Tetragonal Ru6SiSb from first principles

Ru6SiSb was derived from Ni6SiSb (P4/mmm; itself a constructed crystal) by replacing Ni by Ru.

The geometry is from PBEsol (VASP, 450 eV cutoff) under symmetry constraints. Values from the machine-learned potential MACE-MPA-0 and r2SCAN (VASP) follow a separate relaxation.

Computing times, on virtual CPUs of a shared Intel Xeon server
Method | k-points | One run
PBEsol (VASP) | 11×11×6 | 3.7 min on 4 CPUs
r2SCAN (VASP) | 11×11×6 | 3.1 min on 16 CPUs
MACE-MPA-0 | n/a | under 1 s on 1 CPU
One run is the wall time to compute the 8-atom cell from scratch, at fixed geometry with those k-points, plus any analysis of its bands, orbitals and charges, which differs between methods.

A machine-learned potential finds that this structure, once disturbed, distorts and gains at least 100 meV per atom. The density of states is a broadened average over interpolated bands, and can be 20% or more from the value at the Fermi level itself. The spins were started parallel, and another order may lie lower.

The crystal is tetragonal (P4/mmm). Its primitive cell in POSCAR format:
Ru6SiSb
1.0
3.9273 0 0
0 3.9273 0
0 0 7.2794
Si Ru Sb
1 6 1
Direct
0.5 0.5 0
0 0 0
0 0 0.5
0 0.5 0.2275
0 0.5 0.7725
0.5 0 0.2275
0.5 0 0.7725
0.5 0.5 0.5

Property | Method and value
Formation energy (eV/atom) | PBEsol gives 0.155, MACE-MPA-0 gives 0.118
Spin moment per atom (μB) | PBEsol gives 0.00, r2SCAN gives 0.56
Volume per atom (Å³) | PBEsol gives 14.03, MACE-MPA-0 gives 14.54
Bulk modulus (GPa) | MACE-MPA-0 gives 239
Density of states at E_F (states/eV per atom) | PBEsol gives 1.49, r2SCAN gives 0.70

It has no band gap in PBEsol, and the states at the Fermi level are mainly Ru d.

At 0 K, MACE-MPA-0 finds it unstable, with imaginary vibration at the zone centre (down to 94i cm⁻¹). In PBEsol it is unstable against its elements.